Relaxed surfaces of AlFe2 (P-3m1)

Miller indices refer to the conventional cell with roughly a = 4.1 Å, c = 2.6 Å. A slab's termination, or an adsorbate's site, needn't be the most stable one. Unless it was free, the lattice is the bulk crystal's, which may come from another functional.

A (01-11) slab (5 Al and 10 Fe atoms, net moment 24.7 μB), relaxed in r2SCAN:
15
Lattice="4.0862 0 0 -2.0431 4.3652 0 0 0 22.6109" pbc="T T F"
Al 0 1.505 7
Fe 2.043 0.062 7.19
Fe 2.043 3.059 7.327
Fe 2.043 1.487 9.172
Al 0 2.958 9.21
Fe 0 0.152 9.321
Fe 2.043 2.979 11.238
Al 2.043 0.124 11.305
Fe 0 1.635 11.373
Fe 0 0.097 13.29
Al 2.043 1.656 13.401
Fe 0 3.127 13.439
Fe 0 1.555 15.284
Fe 2.043 0.187 15.421
Al 2.043 3.109 15.611

A (10-11) slab (5 Al and 10 Fe atoms, net moment 24.7 μB), relaxed in r2SCAN:
15
Lattice="4.0862 0 0 2.0431 4.3652 0 0 0 23.626" pbc="T T F"
Fe 4.086 4.165 7.177
Al 4.086 1.506 7.556
Fe 2.043 3.417 8.278
Fe 2.043 1.12 9.164
Al 4.086 2.972 9.719
Fe 4.086 0.517 10.361
Fe 2.043 2.61 11.217
Al 2.043 0.124 11.813
Fe 4.086 2.003 12.409
Fe 2.043 4.096 13.265
Al 2.043 1.642 13.907
Fe 4.086 3.494 14.462
Fe 4.086 1.197 15.348
Al 2.043 3.107 16.07
Fe 2.043 0.448 16.449

A (11-20) slab (6 Al and 12 Fe atoms, net moment 30 μB), relaxed in r2SCAN:
18
Lattice="2.5559 0 0 0 7.0774 0 0 0 24.3554" pbc="T T F"
Fe 1.068 1.2 7.079
Al 0 3.539 7.051
Fe 1.488 5.877 7.079
Al 0 0 9.104
Fe 1.612 2.363 9.125
Fe 0.943 4.715 9.125
Fe 0.962 1.18 11.153
Al 0 3.539 11.168
Fe 1.594 5.898 11.153
Al 0 0 13.188
Fe 1.594 2.359 13.202
Fe 0.962 4.718 13.202
Fe 0.943 1.176 15.23
Fe 1.612 5.901 15.23
Al 0 3.539 15.251
Al 0 0 17.304
Fe 1.488 2.338 17.276
Fe 1.068 4.739 17.276

A (01-12) slab (18 Al and 36 Fe atoms, net moment 89 μB), relaxed in r2SCAN:
54
Lattice="4.0862 0 0 0 15.0496 0 0 0 24.9576" pbc="T T F"
Al 0 0.045 7.173
Fe 2.043 1.517 7.681
Fe 2.043 9.194 7.662
Fe 0 2.799 7.957
Al 2.043 4.228 8.052
Fe 0 10.532 8.088
Al 2.043 11.94 8.074
Fe 0 5.56 8.82
Fe 0 13.175 8.877
Fe 2.043 6.911 9.004
Fe 2.043 14.504 8.961
Al 0 8.292 9.209
Al 0 0.844 9.568
Fe 2.043 9.858 9.927
Fe 2.043 2.306 9.988
Fe 0 3.609 10.246
Fe 0 11.222 10.325
Al 2.043 5.012 10.59
Al 2.043 12.642 10.66
Fe 0 6.481 11.132
Fe 0 14.032 11.244
Fe 2.043 7.812 11.303
Fe 2.043 0.314 11.421
Al 0 9.205 11.792
Al 0 1.734 11.96
Fe 2.043 10.683 12.298
Fe 2.043 3.177 12.365
Fe 0 4.492 12.593
Fe 0 12.036 12.66
Al 2.043 5.935 12.997
Al 2.043 13.514 13.165
Fe 0 7.355 13.537
Fe 2.043 8.687 13.714
Fe 0 14.906 13.655
Fe 2.043 1.188 13.826
Al 0 10.077 14.298
Al 0 2.656 14.367
Fe 2.043 11.497 14.633
Fe 2.043 4.06 14.712
Fe 0 5.363 14.969
Fe 0 12.86 15.03
Al 2.043 6.825 15.39
Al 2.043 14.426 15.749
Fe 0 0.757 15.953
Fe 0 8.214 15.996
Fe 2.043 2.109 16.138
Fe 2.043 9.543 16.081
Al 0 3.441 16.905
Al 0 10.778 16.884
Fe 2.043 12.186 16.87
Fe 2.043 4.87 17
Fe 0 6.152 17.276
Fe 0 13.525 17.296
Al 2.043 7.624 17.784
